Relaxed structures from a DFT study of HNEt2 adsorbed on bare W(110)

They can include metastable forms and reference structures, such as a clean host or a free molecule. Learned potentials proposed many of the starting structures, and made any amorphous part.

A slab (C4H11NW64), relaxed in r2SCAN+rVV10 with the first 32 atoms held:
80
Lattice="10.9511 0 0 -3.6504 10.3248 0 0 0 28" pbc="T T F"
W 0.913 1.291 5
W 3.65 1.291 5
W 6.388 1.291 5
W 9.126 1.291 5
W 0 3.872 5
W 2.738 3.872 5
W 5.476 3.872 5
W 8.213 3.872 5
W -0.913 6.453 5
W 1.825 6.453 5
W 4.563 6.453 5
W 7.301 6.453 5
W -1.825 9.034 5
W 0.913 9.034 5
W 3.65 9.034 5
W 6.388 9.034 5
W 0 0 7.235
W 2.738 0 7.235
W 5.476 0 7.235
W 8.213 0 7.235
W -0.913 2.581 7.235
W 1.825 2.581 7.235
W 4.563 2.581 7.235
W 7.301 2.581 7.235
W -1.825 5.162 7.235
W 0.913 5.162 7.235
W 3.65 5.162 7.235
W 6.388 5.162 7.235
W -2.738 7.744 7.235
W 0 7.744 7.235
W 2.738 7.744 7.235
W 5.476 7.744 7.235
W 0.912 1.29 9.479
W 3.651 1.29 9.477
W 6.388 1.292 9.474
W 9.125 1.29 9.48
W -0.002 3.871 9.474
W 2.737 3.87 9.475
W 5.462 3.882 9.485
W 8.212 3.871 9.474
W 1.84 6.444 9.484
W -0.912 6.454 9.473
W 4.564 6.453 9.475
W 7.302 6.452 9.475
W -1.825 9.033 9.481
W 0.913 9.033 9.476
W 3.649 9.037 9.475
W 6.388 9.035 9.478
W 0.001 0.003 11.65
W 5.474 0.002 11.643
W 8.215 0.005 11.643
W 1.814 2.572 11.631
W 4.558 2.568 11.628
W 7.3 2.579 11.637
W 10.034 2.58 11.647
W 0.892 5.149 11.616
W -1.825 5.163 11.639
W 6.395 5.173 11.631
W -2.731 7.745 11.643
W 0 7.74 11.644
W 2.737 7.757 11.629
W 5.487 7.759 11.62
W -0.912 10.321 11.646
W 3.66 5.163 11.774
H 2.564 4.791 14.107
N 3.506 5.187 14.085
H 2.73 7.12 14.114
H 6.243 5.085 14.187
H 4.386 3.303 14.271
C 3.42 6.523 14.729
H 4.4 6.997 14.653
C 4.359 4.231 14.853
C 5.758 4.736 15.11
H 6.373 3.925 15.502
H 3.864 3.995 15.801
H 5.783 5.564 15.82
H 1.933 5.995 16.21
C 2.902 6.498 16.156
H 2.764 7.523 16.504
H 3.589 6.002 16.842

A slab (C4H11NW64), relaxed in r2SCAN+rVV10 with the first 32 atoms held:
80
Lattice="10.9511 0 0 -3.6504 10.3248 0 0 0 28" pbc="T T F"
W 0.913 1.291 5
W 3.65 1.291 5
W 6.388 1.291 5
W 9.126 1.291 5
W 0 3.872 5
W 2.738 3.872 5
W 5.476 3.872 5
W 8.213 3.872 5
W -0.913 6.453 5
W 1.825 6.453 5
W 4.563 6.453 5
W 7.301 6.453 5
W -1.825 9.034 5
W 0.913 9.034 5
W 3.65 9.034 5
W 6.388 9.034 5
W 0 0 7.235
W 2.738 0 7.235
W 5.476 0 7.235
W 8.213 0 7.235
W -0.913 2.581 7.235
W 1.825 2.581 7.235
W 4.563 2.581 7.235
W 7.301 2.581 7.235
W -1.825 5.162 7.235
W 0.913 5.162 7.235
W 3.65 5.162 7.235
W 6.388 5.162 7.235
W -2.738 7.744 7.235
W 0 7.744 7.235
W 2.738 7.744 7.235
W 5.476 7.744 7.235
W 0.911 1.29 9.478
W 3.651 1.289 9.474
W 6.388 1.293 9.474
W 9.124 1.29 9.481
W -0.003 3.873 9.475
W 2.737 3.87 9.474
W 5.46 3.881 9.486
W 8.213 3.871 9.475
W 1.839 6.443 9.485
W -0.913 6.454 9.473
W 4.562 6.452 9.477
W 7.303 6.452 9.474
W -1.823 9.035 9.48
W 0.915 9.032 9.475
W 3.65 9.036 9.476
W 6.39 9.035 9.478
W 0 0 11.65
W 5.476 0.001 11.636
W 8.216 0.007 11.644
W 1.812 2.57 11.624
W 4.559 2.573 11.634
W 7.302 2.586 11.64
W 10.033 2.58 11.648
W 0.896 5.148 11.618
W -1.826 5.163 11.644
W 6.403 5.18 11.623
W -2.732 7.744 11.648
W -0.005 7.739 11.639
W 2.737 7.76 11.634
W 5.494 7.758 11.62
W -0.913 10.32 11.641
W 3.646 5.157 11.774
H 3.227 7.394 13.854
H 4.412 2.604 14.097
N 3.638 5.332 14.092
H 4.648 5.396 14.23
H 2.234 3.812 14.432
C 3.067 6.604 14.613
H 1.99 6.465 14.715
C 3.147 4.181 14.911
C 4.175 3.086 15.056
H 5.112 3.462 15.474
H 3.791 2.298 15.706
H 4.794 7.291 15.702
H 2.874 4.55 15.904
C 3.735 7.088 15.886
H 3.27 8.018 16.214
H 3.656 6.365 16.699

A slab (C4H11NW64), relaxed in r2SCAN+rVV10 with the first 32 atoms held:
80
Lattice="10.9511 0 0 -3.6504 10.3248 0 0 0 28" pbc="T T F"
W 0.913 1.291 5
W 3.65 1.291 5
W 6.388 1.291 5
W 9.126 1.291 5
W 0 3.872 5
W 2.738 3.872 5
W 5.476 3.872 5
W 8.213 3.872 5
W -0.913 6.453 5
W 1.825 6.453 5
W 4.563 6.453 5
W 7.301 6.453 5
W -1.825 9.034 5
W 0.913 9.034 5
W 3.65 9.034 5
W 6.388 9.034 5
W 0 0 7.235
W 2.738 0 7.235
W 5.476 0 7.235
W 8.213 0 7.235
W -0.913 2.581 7.235
W 1.825 2.581 7.235
W 4.563 2.581 7.235
W 7.301 2.581 7.235
W -1.825 5.162 7.235
W 0.913 5.162 7.235
W 3.65 5.162 7.235
W 6.388 5.162 7.235
W -2.738 7.744 7.235
W 0 7.744 7.235
W 2.738 7.744 7.235
W 5.476 7.744 7.235
W 0.911 1.29 9.478
W 3.651 1.289 9.474
W 6.388 1.293 9.474
W 9.125 1.29 9.481
W -0.003 3.873 9.475
W 2.737 3.87 9.474
W 5.461 3.881 9.485
W 8.213 3.871 9.475
W 1.84 6.443 9.485
W -0.913 6.454 9.474
W 4.562 6.452 9.477
W 7.303 6.452 9.474
W -1.823 9.035 9.48
W 0.915 9.032 9.475
W 3.65 9.036 9.476
W 6.39 9.035 9.478
W 0 0 11.65
W 5.476 0.001 11.636
W 8.216 0.008 11.643
W 1.812 2.57 11.624
W 4.56 2.573 11.634
W 7.303 2.586 11.64
W 10.033 2.581 11.648
W 0.897 5.148 11.619
W -1.826 5.163 11.644
W 6.404 5.18 11.622
W -2.732 7.744 11.648
W -0.005 7.739 11.639
W 2.738 7.76 11.635
W 5.495 7.758 11.62
W -0.912 10.32 11.641
W 3.646 5.157 11.774
H 3.235 7.395 13.853
H 4.414 2.601 14.091
N 3.647 5.334 14.09
H 4.658 5.396 14.223
H 2.243 3.815 14.438
C 3.08 6.605 14.614
H 2.004 6.467 14.724
C 3.159 4.183 14.912
C 4.186 3.086 15.051
H 5.129 3.461 15.459
H 3.807 2.301 15.706
H 4.815 7.293 15.689
H 2.894 4.552 15.906
C 3.759 7.09 15.881
H 3.297 8.021 16.212
H 3.685 6.368 16.696

A slab (C4H11NW64), relaxed in r2SCAN+rVV10 with the first 32 atoms held:
80
Lattice="10.9511 0 0 -3.6504 10.3248 0 0 0 28" pbc="T T F"
W 0.913 1.291 5
W 3.65 1.291 5
W 6.388 1.291 5
W 9.126 1.291 5
W 0 3.872 5
W 2.738 3.872 5
W 5.476 3.872 5
W 8.213 3.872 5
W -0.913 6.453 5
W 1.825 6.453 5
W 4.563 6.453 5
W 7.301 6.453 5
W -1.825 9.034 5
W 0.913 9.034 5
W 3.65 9.034 5
W 6.388 9.034 5
W 0 0 7.235
W 2.738 0 7.235
W 5.476 0 7.235
W 8.213 0 7.235
W -0.913 2.581 7.235
W 1.825 2.581 7.235
W 4.563 2.581 7.235
W 7.301 2.581 7.235
W -1.825 5.162 7.235
W 0.913 5.162 7.235
W 3.65 5.162 7.235
W 6.388 5.162 7.235
W -2.738 7.744 7.235
W 0 7.744 7.235
W 2.738 7.744 7.235
W 5.476 7.744 7.235
W 0.913 1.291 9.478
W 3.651 1.29 9.48
W 6.389 1.289 9.476
W 9.125 1.293 9.476
W -0.001 3.871 9.481
W 2.737 3.871 9.479
W 5.476 3.87 9.476
W 8.213 3.873 9.474
W -0.914 6.452 9.474
W 1.822 6.453 9.475
W 4.562 6.451 9.475
W 7.286 6.463 9.483
W -1.824 9.033 9.475
W 0.912 9.035 9.473
W 3.665 9.025 9.484
W 6.389 9.034 9.475
W 0.013 0.013 11.623
W 2.744 0.001 11.644
W 8.214 0.014 11.63
W -0.911 2.588 11.643
W 1.827 2.584 11.649
W 4.564 2.577 11.646
W 7.3 2.583 11.642
W 0.908 5.161 11.648
W 3.64 5.15 11.632
W 6.381 5.15 11.625
W 9.123 5.164 11.638
W -0.004 7.744 11.642
W 2.717 7.729 11.616
W -2.732 7.757 11.625
W 1.823 10.321 11.64
W 5.479 7.739 11.777
H 4.918 9.85 13.936
N 5.333 7.77 14.084
H 4.52 7.157 14.161
H 6.647 6.157 14.278
H 7.33 7.716 14.7
H 2.838 8.721 14.745
C 4.961 9.071 14.717
C 6.44 7.089 14.812
C 3.634 9.009 15.44
H 5.778 9.38 15.372
H 3.377 9.992 15.838
C 6.135 6.789 16.269
H 3.655 8.293 16.264
H 5.252 6.152 16.358
H 6.978 6.253 16.707
H 5.973 7.692 16.859

A slab (C4H11NW64), relaxed in rev-vdW-DF2 with the first 32 atoms held:
80
Lattice="10.9873 0 0 -3.6624 10.3589 0 0 0 28.0924" pbc="T T F"
W 0.916 1.295 5.016
W 3.662 1.295 5.016
W 6.409 1.295 5.016
W 9.156 1.295 5.016
W 0 3.885 5.016
W 2.747 3.885 5.016
W 5.494 3.885 5.016
W 8.24 3.885 5.016
W -0.916 6.474 5.016
W 1.831 6.474 5.016
W 4.578 6.474 5.016
W 7.325 6.474 5.016
W -1.831 9.064 5.016
W 0.916 9.064 5.016
W 3.662 9.064 5.016
W 6.409 9.064 5.016
W 0 0 7.259
W 2.747 0 7.259
W 5.494 0 7.259
W 8.24 0 7.259
W -0.916 2.59 7.259
W 1.831 2.59 7.259
W 4.578 2.59 7.259
W 7.325 2.59 7.259
W -1.831 5.179 7.259
W 0.916 5.179 7.259
W 3.662 5.179 7.259
W 6.409 5.179 7.259
W -2.747 7.77 7.259
W 0 7.77 7.259
W 2.747 7.77 7.259
W 5.494 7.77 7.259
W 0.915 1.295 9.506
W 3.663 1.293 9.504
W 6.409 1.296 9.501
W 9.155 1.294 9.507
W -0.003 3.883 9.501
W 2.747 3.884 9.505
W 5.479 3.895 9.511
W 8.239 3.884 9.5
W -0.915 6.475 9.5
W 1.846 6.465 9.511
W 4.579 6.474 9.502
W 7.327 6.474 9.502
W -1.831 9.063 9.507
W 0.916 9.062 9.502
W 3.662 9.067 9.502
W 6.409 9.065 9.505
W 0.895 5.164 11.649
W 0.001 0.003 11.681
W 5.493 0.002 11.674
W 8.241 0.005 11.676
W 1.82 2.579 11.667
W 4.571 2.576 11.661
W 7.323 2.588 11.669
W 10.067 2.589 11.679
W -1.832 5.179 11.671
W 6.415 5.191 11.663
W -2.74 7.77 11.676
W 0 7.765 11.674
W 2.747 7.783 11.659
W 5.505 7.786 11.656
W -0.915 10.355 11.678
W 3.675 5.179 11.801
H 2.555 4.77 14.124
N 3.5 5.186 14.127
H 2.697 7.118 14.14
H 6.259 5.079 14.239
H 4.403 3.301 14.306
H 4.365 7.011 14.728
C 3.382 6.521 14.777
C 4.36 4.232 14.9
C 5.758 4.748 15.17
H 6.373 3.941 15.593
H 3.857 3.981 15.85
H 5.772 5.597 15.869
H 1.85 5.976 16.221
C 2.824 6.488 16.194
H 2.67 7.518 16.544
H 3.5 5.99 16.903

A slab (C4H11NW64), relaxed in vdW-DF2 with the first 32 atoms held:
80
Lattice="11.2424 0 0 -3.7475 10.5994 0 0 0 28.7448" pbc="T T F"
W 0.937 1.325 5.133
W 3.747 1.325 5.133
W 6.558 1.325 5.133
W 9.369 1.325 5.133
W 0 3.975 5.133
W 2.811 3.975 5.133
W 5.622 3.975 5.133
W 8.431 3.975 5.133
W -0.937 6.625 5.133
W 1.873 6.625 5.133
W 4.684 6.625 5.133
W 7.495 6.625 5.133
W -1.874 9.274 5.133
W 0.937 9.274 5.133
W 3.747 9.274 5.133
W 6.558 9.274 5.133
W 0 0 7.428
W 2.811 0 7.428
W 5.622 0 7.428
W 8.431 0 7.428
W -0.937 2.65 7.428
W 1.873 2.65 7.428
W 4.684 2.65 7.428
W 7.495 2.65 7.428
W -1.874 5.299 7.428
W 0.937 5.299 7.428
W 3.747 5.299 7.428
W 6.558 5.299 7.428
W -2.811 7.95 7.428
W 0 7.95 7.428
W 2.811 7.95 7.428
W 5.622 7.95 7.428
W 0.937 1.325 9.73
W 3.748 1.323 9.727
W 6.558 1.326 9.725
W 9.368 1.324 9.731
W -0.003 3.973 9.726
W 2.812 3.976 9.733
W 5.604 3.987 9.738
W 8.431 3.974 9.724
W -0.936 6.626 9.724
W 1.891 6.613 9.737
W 4.684 6.623 9.73
W 7.497 6.625 9.726
W -1.874 9.274 9.732
W 0.936 9.273 9.725
W 3.747 9.277 9.726
W 6.558 9.275 9.73
W 5.62 0.001 11.948
W 1.861 2.637 11.942
W 4.676 2.632 11.933
W 7.493 2.65 11.944
W -1.874 5.299 11.947
W 0.915 5.283 11.926
W 6.565 5.313 11.934
W 0.001 7.945 11.949
W 2.813 7.966 11.928
W 5.632 7.965 11.935
W 0.001 0.002 11.958
W 8.433 0.005 11.951
W 10.3 2.649 11.954
W -2.804 7.95 11.951
W -0.936 10.595 11.952
W 3.761 5.298 12.099
H 2.622 4.859 14.533
N 3.56 5.267 14.555
H 2.778 7.215 14.607
H 4.459 3.371 14.738
H 6.34 5.119 14.769
C 3.423 6.605 15.245
C 4.407 4.279 15.342
H 4.405 7.079 15.252
C 5.814 4.781 15.668
H 6.394 3.962 16.097
H 3.879 4.019 16.266
H 5.808 5.604 16.385
H 1.841 6.038 16.634
C 2.812 6.542 16.653
H 2.653 7.558 17.019
H 3.455 6.026 17.369
